Relaxed structures from a DFT study of Cl on O's site in amorphous In-Ga-Zn oxide (In:Ga:Zn = 3:1:1)

They can include metastable forms and reference structures, such as a clean host or a free molecule. Learned potentials proposed many of the starting structures, and made any amorphous part.

A periodic cell (ClGa14In42O97Zn14, charge +1), relaxed in r2SCAN:
168
Lattice="13.0672 0 0 0 13.0672 0 0 0 13.0672" pbc="T T T"
O 4.221 11.214 0.009
Ga 5.381 2.053 0.211
O 3.701 5.461 0.157
O 6.384 9.141 0.242
Ga 13.01 8.61 0.364
Ga 12.542 3.774 0.479
O 0.312 10.363 0.521
O 6.966 2.822 0.759
O 6.677 6.459 0.782
O 1.193 3.052 0.871
O 11.908 1.953 1.048
In 2.461 7.127 1.045
O 9.29 1.048 1.222
In 4.563 9.557 1.231
In 7.942 8.117 1.264
O 9.194 4.288 1.393
Zn 4.189 12.459 1.417
O 2.427 0.229 1.462
O 5.477 0.764 1.497
In 9.706 11.255 1.543
In 2.888 4.048 1.57
In 7.191 4.702 1.58
In 0.359 12.193 1.719
O 11.899 4.921 1.825
O 0.445 7.866 1.925
In 7.428 0.848 2.104
O 9.542 9.279 2.176
O 11.317 12.352 2.209
Ga 10.846 1.087 2.273
O 7.859 11.794 2.378
O 2.093 5.7 2.535
O 3.143 8.559 2.517
Ga 10.12 5.221 2.659
O 8.692 6.695 2.79
O 4.88 11.099 2.773
O 6.701 8.769 2.966
Zn 1.232 9.274 3.039
O 3.621 2.889 3.105
In 0.094 6.156 3.128
Ga 6.683 10.59 3.132
In 2.431 1.23 3.326
O 0.441 0.681 3.411
O 0.973 11.072 3.361
O 6.471 4.739 3.467
O 10.844 1.831 3.926
O 11.14 6.454 3.923
O 7.632 1.473 4.027
In 9.809 8.156 3.963
In 6.851 6.785 4.131
O 9.472 4.331 4.225
O 0.955 7.827 4.449
In 12.782 2.357 4.503
O 0.081 4.513 4.551
In 3.081 7.824 4.63
O 3.62 0.382 4.783
Zn 4.403 2.855 4.818
In 7.582 3.532 4.832
Zn 0.306 12.162 4.754
O 4.934 7.029 4.853
O 6.521 11.162 4.917
In 4.331 11.49 4.891
O 11.159 9.33 5.055
Zn 7.319 13.002 5.111
O 3.259 9.788 5.336
O 1.601 2.277 5.41
In 11.022 4.882 5.46
O 8.11 8.038 5.468
Zn 12.824 8.623 5.717
O 11.786 12.732 5.695
In 10.2 1.334 5.942
O 5.922 2.692 5.873
O 9.103 12.607 5.869
In 1.613 4.527 6.014
O 6.935 5.459 5.989
In 10.526 11.05 5.996
Zn 7.211 9.678 6.143
O 11.614 3.01 6.233
O 3.605 4.028 6.156
O 2.657 6.53 6.413
In 4.807 5.782 6.522
O 1.171 12.05 6.546
In 2.438 0.733 6.699
O 8.433 2.53 6.675
Cl 12.725 6.298 6.864
O 6.697 0.051 7.026
O 3.782 12.02 7.047
O 9.748 5.525 7.067
O 8.815 10.271 7.185
In 2.473 10.403 7.171
Ga 6.671 1.882 7.305
In 7.802 6.751 7.337
O 0.82 9.127 7.27
O 5.943 10.074 7.52
Zn 8.351 12.161 7.676
In 12.503 12.688 7.796
Zn 8.798 4.007 7.86
Zn 1.905 7.421 7.945
O 10.938 1.067 7.985
O 3.661 1.829 8.044
O 11.303 10.967 7.97
Zn 5.465 11.903 7.956
Zn 12.223 2.607 8.058
O 1.616 4.193 8.143
O 5.763 7.236 8.088
O 0.742 1.296 8.169
Ga 3.39 3.663 8.169
O 11.268 8.449 8.306
O 4.796 4.79 8.389
In 10.857 6.489 8.508
O 3.272 8.85 8.544
Ga 9.702 9.407 8.553
Ga 5.134 8.905 8.652
O 8.879 7.661 8.87
In 12.792 9.722 8.948
O 6.41 2.067 9.109
O 7.542 5.225 9.072
O 12.047 4.055 9.342
O 9.483 3.172 9.428
O 8.588 12.732 9.444
Zn 9.797 1.249 9.576
Ga 5.631 5.928 9.612
O 0.444 11.798 9.556
O 0.964 7.383 9.676
O 5.198 12.53 9.766
Zn 1.266 0.523 9.88
In 4.279 1.453 9.977
In 0.908 3.791 10.174
O 9.361 10.063 10.243
O 3.07 3.428 10.329
O 5.314 9.695 10.347
In 7.379 3.439 10.431
O 10.755 6.099 10.521
Ga 10.574 4.148 10.605
In 6.989 0.24 10.713
O 3.953 6.408 10.66
In 8.503 6.52 10.816
O 6.562 7.272 10.752
In 2.671 8.151 10.834
O 10.735 0.094 10.898
O 2.308 10.201 10.905
O 12.374 9.538 10.952
O 2.827 0.27 11.058
O 0.569 1.925 11.13
In 4.021 11.337 11.062
Ga 9.447 11.811 11.061
O 5.73 4.601 11.175
In 12.783 6.68 11.291
O 8.321 1.764 11.392
In 7.126 9.591 11.413
O 5.554 1.454 11.591
Ga 3.917 4.486 11.606
O 8.797 4.596 11.595
In 0.573 11.11 11.62
In 10.5 9.144 11.846
O 7.676 11.621 11.756
O 0.262 4.795 11.962
O 11.091 3.197 12.119
In 11.898 1.148 12.162
O 8.684 8.173 12.212
In 5.32 6.922 12.407
O 1.246 7.648 12.425
O 10.243 11.032 12.649
In 1.996 1.414 12.763
O 11.583 7.663 12.788
O 3.779 8.234 12.838
O 0.376 12.894 12.759
O 3.744 2.849 13.004
In 9.125 2.803 13.019

A periodic cell (ClGa14In42O97Zn14, charge +1), relaxed in HSE06:
168
Lattice="13.0672 0 0 0 13.0672 0 0 0 13.0672" pbc="T T T"
O 3.67 5.415 0.138
Ga 5.413 2.054 0.185
Ga 13.005 8.593 0.374
O 6.475 9.34 0.409
Ga 12.536 3.775 0.472
O 0.267 10.354 0.502
O 6.941 2.887 0.763
O 1.196 3.046 0.825
O 6.648 6.502 0.804
O 11.925 1.952 1.038
In 2.467 7.119 1.054
O 9.284 1.131 1.239
In 4.548 9.552 1.217
In 7.943 8.126 1.306
O 2.449 0.231 1.449
O 5.537 0.731 1.429
O 9.182 4.346 1.369
Zn 4.218 12.451 1.391
In 2.862 4.025 1.562
In 7.192 4.746 1.599
In 9.728 11.213 1.567
In 0.345 12.188 1.699
O 11.901 4.91 1.837
O 0.429 7.855 1.934
In 7.45 0.832 2.106
O 9.57 9.255 2.199
O 11.306 12.371 2.173
Ga 10.85 1.106 2.261
O 7.899 11.791 2.403
O 2.071 5.682 2.5
O 3.137 8.55 2.513
Ga 10.118 5.221 2.667
O 8.695 6.693 2.814
O 4.895 11.076 2.757
Zn 1.23 9.264 3.04
O 3.609 2.88 3.091
In 0.09 6.148 3.132
O 6.778 8.756 3.06
Ga 6.696 10.579 3.113
In 2.447 1.208 3.313
O 0.934 11.066 3.326
O 0.46 0.696 3.392
O 6.495 4.757 3.485
O 10.881 1.825 3.924
O 11.141 6.442 3.94
O 7.614 1.471 4.014
In 9.802 8.143 3.989
O 9.481 4.314 4.225
In 6.849 6.791 4.175
In 12.807 2.364 4.501
O 0.957 7.824 4.455
O 0.102 4.519 4.568
In 3.075 7.823 4.641
Zn 0.322 12.176 4.731
O 3.593 0.326 4.759
Zn 4.405 2.92 4.802
In 7.587 3.522 4.823
O 4.913 7.012 4.855
O 6.511 11.162 4.902
In 4.338 11.466 4.871
O 11.146 9.327 5.066
Zn 7.335 12.995 5.11
O 3.251 9.785 5.322
O 1.614 2.268 5.41
In 11.017 4.876 5.466
O 8.119 8.019 5.516
Zn 12.815 8.601 5.736
O 11.795 12.728 5.674
In 10.224 1.333 5.929
O 5.926 2.69 5.853
O 9.125 12.619 5.86
In 1.61 4.535 6.036
O 6.909 5.466 6.007
In 10.536 11.057 5.989
Zn 7.216 9.688 6.143
O 11.626 3.013 6.217
O 3.598 4.049 6.158
O 2.644 6.536 6.426
In 4.789 5.797 6.539
O 1.186 12.047 6.527
In 2.455 0.72 6.678
O 8.44 2.534 6.657
Cl 12.708 6.286 6.895
O 6.709 0.06 7.024
O 3.785 12.004 7.027
O 9.747 5.524 7.073
O 8.823 10.296 7.18
In 2.474 10.398 7.153
Ga 6.676 1.89 7.289
O 0.811 9.14 7.296
In 7.778 6.733 7.359
O 5.968 10.074 7.547
Zn 8.371 12.187 7.673
In 12.529 12.699 7.757
Zn 8.813 3.996 7.862
O 11.322 11.013 7.937
Zn 5.466 11.909 7.94
O 10.959 1.067 7.961
O 3.659 1.823 8.035
Zn 12.256 2.599 8.038
Zn 1.912 7.444 7.969
O 1.608 4.164 8.142
O 5.755 7.244 8.11
O 0.763 1.271 8.155
Ga 3.382 3.653 8.168
O 11.236 8.486 8.263
O 4.766 4.803 8.394
In 10.819 6.54 8.493
O 3.287 8.886 8.528
Ga 9.661 9.41 8.55
Ga 5.143 8.92 8.675
O 8.862 7.664 8.876
In 12.743 9.772 8.926
O 6.414 2.087 9.09
O 7.524 5.228 9.074
O 9.479 3.168 9.438
O 12.061 3.99 9.368
O 8.591 12.762 9.444
Zn 9.826 1.248 9.556
Ga 5.602 5.937 9.616
O 0.431 11.794 9.566
O 1.006 7.327 9.711
O 5.196 12.521 9.764
Zn 1.247 0.512 9.884
In 4.271 1.421 9.954
In 0.902 3.783 10.19
O 9.423 10.09 10.231
O 3.051 3.402 10.323
In 7.377 3.459 10.418
O 5.327 9.694 10.38
O 10.774 6.097 10.481
Ga 10.582 4.15 10.6
O 3.943 6.417 10.649
In 6.991 0.267 10.693
In 8.49 6.542 10.822
O 6.545 7.244 10.791
O 10.7 0.123 10.941
In 2.677 8.133 10.858
O 12.376 9.527 10.923
O 2.322 10.177 10.927
O 2.827 0.262 11.046
O 0.57 1.914 11.138
In 4.018 11.332 11.056
Ga 9.436 11.818 11.063
O 5.705 4.595 11.193
In 12.795 6.685 11.287
O 8.265 1.808 11.42
In 7.077 9.614 11.519
O 5.535 1.455 11.563
Ga 3.908 4.377 11.633
O 8.798 4.626 11.57
In 0.58 11.079 11.612
O 7.658 11.637 11.711
In 10.498 9.156 11.835
O 0.24 4.8 11.953
O 11.072 3.203 12.129
In 11.904 1.155 12.167
O 8.662 8.203 12.209
In 5.286 6.773 12.39
O 1.261 7.649 12.451
O 10.194 11.014 12.662
O 0.377 12.874 12.747
In 1.994 1.387 12.756
O 11.587 7.673 12.751
O 3.846 8.176 12.866
O 3.753 2.822 13.001
In 9.1 2.846 13.015
O 4.172 11.189 13.064

A periodic cell (ClGa14In42O97Zn14, charge -1), relaxed in r2SCAN:
168
Lattice="13.0672 0 0 0 13.0672 0 0 0 13.0672" pbc="T T T"
O 6.418 9.051 0.045
O 3.693 5.466 0.139
Ga 0.044 8.744 0.098
O 4.261 11.162 0.055
Ga 5.372 2.028 0.235
Ga 12.537 3.775 0.48
O 0.792 10.354 0.675
O 6.939 2.831 0.784
O 1.196 3.082 0.864
O 6.579 6.47 0.862
In 2.448 7.139 0.977
O 11.945 1.954 1.073
In 7.966 8.083 1.147
O 9.302 1.099 1.232
In 4.691 9.483 1.267
O 9.151 4.327 1.413
Zn 4.196 12.438 1.438
O 2.462 0.267 1.506
O 5.484 0.755 1.544
In 9.736 11.211 1.534
In 2.887 4.083 1.565
In 7.136 4.707 1.608
O 0.445 7.886 1.727
O 11.888 4.91 1.825
In 0.43 12.208 1.781
In 7.445 0.862 2.114
O 9.447 9.264 2.123
O 11.348 12.35 2.137
Ga 10.864 1.078 2.267
O 7.896 11.814 2.388
O 2.064 5.734 2.519
O 3.156 8.548 2.483
Ga 10.097 5.255 2.672
O 8.642 6.721 2.782
O 6.538 8.831 2.772
Zn 1.238 9.342 2.78
O 4.868 11.115 2.795
O 3.618 2.942 3.125
In 0.06 6.254 3.051
Ga 6.686 10.63 3.127
O 0.451 0.712 3.448
In 2.45 1.269 3.378
O 1.059 11.092 3.422
O 6.435 4.711 3.506
O 11.115 6.503 3.842
O 10.856 1.799 3.926
In 9.841 8.237 3.929
O 7.604 1.504 4.04
In 6.817 6.825 4.081
O 9.512 4.354 4.256
O 0.883 7.909 4.343
In 12.775 2.419 4.504
O 11.241 9.742 4.536
O 0.011 4.643 4.634
In 3.01 7.829 4.557
O 3.582 0.336 4.81
Zn 4.459 3.054 4.793
O 4.877 7.007 4.806
Zn 0.256 12.14 4.757
In 7.619 3.559 4.869
O 6.524 11.174 4.911
In 4.303 11.447 4.899
Zn 7.303 13.023 5.119
O 8.083 8.121 5.329
O 1.584 2.332 5.435
O 3.263 9.74 5.377
In 11.047 4.963 5.504
Zn 12.813 8.872 5.533
O 11.766 12.675 5.736
In 10.223 1.287 5.947
O 5.919 2.778 5.92
O 6.989 5.536 5.949
O 9.076 12.611 5.873
In 10.471 11.004 5.967
In 1.542 4.624 6.094
O 11.598 2.968 6.237
O 3.569 4.119 6.16
Zn 7.243 9.69 6.164
O 2.533 6.571 6.361
In 4.845 5.844 6.534
O 1.16 12.002 6.53
Cl 10.975 7.901 6.639
In 2.427 0.707 6.688
O 8.432 2.482 6.692
O 6.664 0.068 7.024
O 3.743 11.995 7.067
O 9.858 5.418 7.193
O 8.832 10.292 7.212
In 2.436 10.37 7.194
Ga 6.655 1.895 7.329
In 8.004 6.728 7.281
O 0.725 9.142 7.273
O 5.891 10.074 7.446
Zn 8.328 12.154 7.693
In 12.513 12.498 7.807
Zn 8.884 3.941 7.872
Zn 1.782 7.465 7.859
Zn 5.446 11.894 7.932
O 10.988 0.924 7.985
O 3.651 1.827 8.047
Zn 12.306 2.433 7.99
O 5.779 7.208 8.035
O 11.336 10.696 7.95
Ga 3.421 3.665 8.122
O 0.779 1.175 8.154
O 1.641 4.21 8.201
In 11.821 5.832 8.28
O 4.823 4.783 8.375
O 3.276 8.784 8.512
Ga 5.153 8.867 8.586
Ga 9.779 9.393 8.623
O 8.655 7.878 8.817
O 7.592 5.196 9.012
O 6.38 2.074 9.142
In 12.86 9.578 9.191
O 12.102 3.78 9.357
O 8.553 12.795 9.44
Zn 9.851 1.191 9.541
O 9.482 3.071 9.453
Ga 5.716 5.913 9.574
O 0.887 7.526 9.613
O 11.14 8.497 9.597
O 0.459 11.71 9.566
O 5.199 12.53 9.735
Zn 1.259 0.46 9.879
In 4.231 1.428 9.998
In 0.952 3.714 10.226
O 9.16 10.198 10.229
O 10.856 5.92 10.25
O 5.425 9.646 10.271
O 3.093 3.4 10.373
In 7.414 3.475 10.419
Ga 10.568 4.082 10.598
O 3.988 6.397 10.634
In 8.687 6.559 10.574
In 6.97 0.296 10.702
O 6.645 7.171 10.708
In 2.719 8.131 10.774
O 2.498 10.207 10.814
O 10.67 0.111 10.972
O 2.786 0.188 11.098
In 4.241 11.268 11.103
O 0.583 1.858 11.152
O 5.745 4.564 11.154
In 12.699 6.652 11.244
Ga 9.367 11.849 11.157
In 7.284 9.566 11.267
O 12.688 9.719 11.381
O 8.216 1.818 11.477
O 8.854 4.638 11.549
Ga 3.943 4.543 11.58
In 10.586 9.136 11.611
O 5.432 1.3 11.66
In 0.968 11.236 11.734
O 7.591 11.69 11.806
O 0.241 4.777 11.933
O 11.09 3.168 12.141
O 8.783 8.114 12.108
In 11.899 1.123 12.201
O 1.3 7.569 12.287
In 5.398 7.003 12.351
O 10.197 10.951 12.631
O 11.624 7.695 12.713
In 2.023 1.43 12.796
O 3.807 8.245 12.824
O 0.396 12.915 12.835
In 9.109 2.856 13.03
O 3.744 2.836 13.055

A periodic cell (ClGa14In42O97Zn14, charge -1), relaxed in HSE06:
168
Lattice="13.0672 0 0 0 13.0672 0 0 0 13.0672" pbc="T T T"
O 6.426 9.046 0.038
O 3.702 2.689 0.109
O 3.665 5.41 0.099
Ga 0.044 8.716 0.105
O 4.286 11.133 0.062
Ga 5.374 2.011 0.239
Ga 12.515 3.784 0.465
O 0.759 10.338 0.679
O 6.918 2.844 0.806
O 1.157 3.075 0.824
O 6.587 6.469 0.826
In 2.457 7.103 0.972
O 11.924 1.953 1.064
In 7.963 8.076 1.149
O 9.294 1.15 1.259
In 4.696 9.462 1.281
O 9.13 4.38 1.367
Zn 4.191 12.412 1.443
O 2.443 0.214 1.532
O 5.547 0.67 1.461
In 2.861 4.035 1.528
In 7.119 4.717 1.596
In 9.75 11.178 1.553
O 0.445 7.856 1.724
O 11.871 4.908 1.821
In 0.418 12.187 1.788
In 7.456 0.841 2.112
O 9.449 9.24 2.125
O 11.335 12.352 2.121
Ga 10.865 1.081 2.271
O 7.92 11.797 2.399
O 2.038 5.689 2.465
O 3.153 8.521 2.484
Ga 10.085 5.254 2.656
O 8.628 6.729 2.794
O 6.531 8.838 2.752
Zn 1.236 9.316 2.77
O 4.866 11.099 2.807
In 0.059 6.231 3.04
O 3.569 2.938 3.145
Ga 6.685 10.632 3.123
In 2.46 1.238 3.379
O 0.993 11.058 3.418
O 0.465 0.711 3.459
O 6.458 4.724 3.498
O 11.109 6.487 3.841
O 10.892 1.773 3.942
In 9.832 8.218 3.935
O 7.571 1.49 4.027
In 6.816 6.815 4.1
O 9.506 4.327 4.22
O 0.892 7.883 4.339
In 12.802 2.403 4.529
O 0.02 4.627 4.64
In 3.014 7.845 4.566
O 11.203 9.711 4.566
O 3.569 0.306 4.814
Zn 4.424 3.072 4.808
In 7.612 3.541 4.844
O 4.87 7.005 4.801
Zn 0.27 12.145 4.767
O 6.523 11.169 4.907
In 4.32 11.444 4.911
Zn 7.325 13.013 5.129
O 8.08 8.12 5.33
O 3.27 9.749 5.379
O 1.587 2.315 5.472
In 11.04 4.926 5.466
Zn 12.806 8.826 5.538
O 11.771 12.65 5.753
O 5.916 2.783 5.906
O 6.977 5.547 5.948
O 9.097 12.607 5.882
In 10.25 1.268 5.954
In 10.479 10.992 5.987
In 1.52 4.657 6.129
O 11.606 2.953 6.235
O 3.549 4.148 6.167
Zn 7.247 9.697 6.185
O 2.531 6.59 6.37
In 4.836 5.87 6.538
O 1.172 12.007 6.537
In 2.432 0.705 6.703
O 8.441 2.481 6.654
Cl 10.985 7.89 6.678
O 6.675 0.073 7.03
O 9.862 5.393 7.143
O 3.743 11.999 7.074
O 8.842 10.299 7.225
In 2.438 10.379 7.185
Ga 6.672 1.903 7.307
In 8.037 6.71 7.257
O 0.728 9.162 7.28
O 5.903 10.098 7.474
Zn 8.341 12.166 7.704
In 12.528 12.486 7.812
Zn 8.896 3.923 7.859
Zn 1.796 7.501 7.873
O 11.004 0.909 7.988
Zn 12.33 2.412 7.99
O 5.779 7.234 8.023
O 11.344 10.702 7.956
Zn 5.437 11.922 7.955
O 3.641 1.841 8.076
Ga 3.417 3.676 8.105
O 0.79 1.143 8.168
O 1.637 4.194 8.214
In 11.85 5.748 8.238
O 4.783 4.832 8.375
O 3.281 8.832 8.521
Ga 5.157 8.886 8.601
Ga 9.766 9.392 8.636
O 8.672 7.858 8.791
O 7.599 5.202 8.978
O 6.415 2.104 9.11
In 12.843 9.577 9.19
O 9.49 3.076 9.447
O 12.112 3.744 9.37
Zn 9.87 1.194 9.546
Ga 5.773 5.933 9.531
O 8.555 12.813 9.453
O 0.89 7.564 9.629
O 11.121 8.535 9.629
O 0.454 11.693 9.581
O 5.197 12.558 9.771
Zn 1.257 0.439 9.903
In 4.216 1.455 10.02
O 10.881 5.916 10.203
O 9.136 10.21 10.235
In 0.946 3.7 10.254
O 5.44 9.666 10.287
O 3.078 3.438 10.413
In 7.411 3.493 10.412
Ga 10.568 4.09 10.593
O 3.989 6.473 10.619
In 8.707 6.58 10.557
In 6.977 0.34 10.696
O 6.669 7.192 10.677
In 2.697 8.161 10.797
O 2.51 10.224 10.869
O 10.658 0.123 11.008
O 2.804 0.211 11.111
O 5.745 4.621 11.093
In 4.253 11.274 11.12
O 0.58 1.842 11.164
In 12.694 6.667 11.218
Ga 9.355 11.863 11.163
In 7.293 9.606 11.284
O 12.688 9.707 11.384
O 8.224 1.858 11.479
Ga 3.932 4.692 11.468
O 8.859 4.667 11.508
O 5.49 1.452 11.601
In 10.582 9.148 11.625
In 0.944 11.214 11.75
O 7.577 11.728 11.795
O 0.211 4.796 11.907
O 11.078 3.179 12.144
O 8.784 8.123 12.102
In 11.906 1.129 12.21
In 5.441 7.058 12.317
O 1.306 7.559 12.295
O 10.157 10.941 12.64
O 11.625 7.691 12.691
In 2.011 1.402 12.822
O 0.392 12.898 12.841
O 3.823 8.212 12.854
In 9.102 2.873 13.035
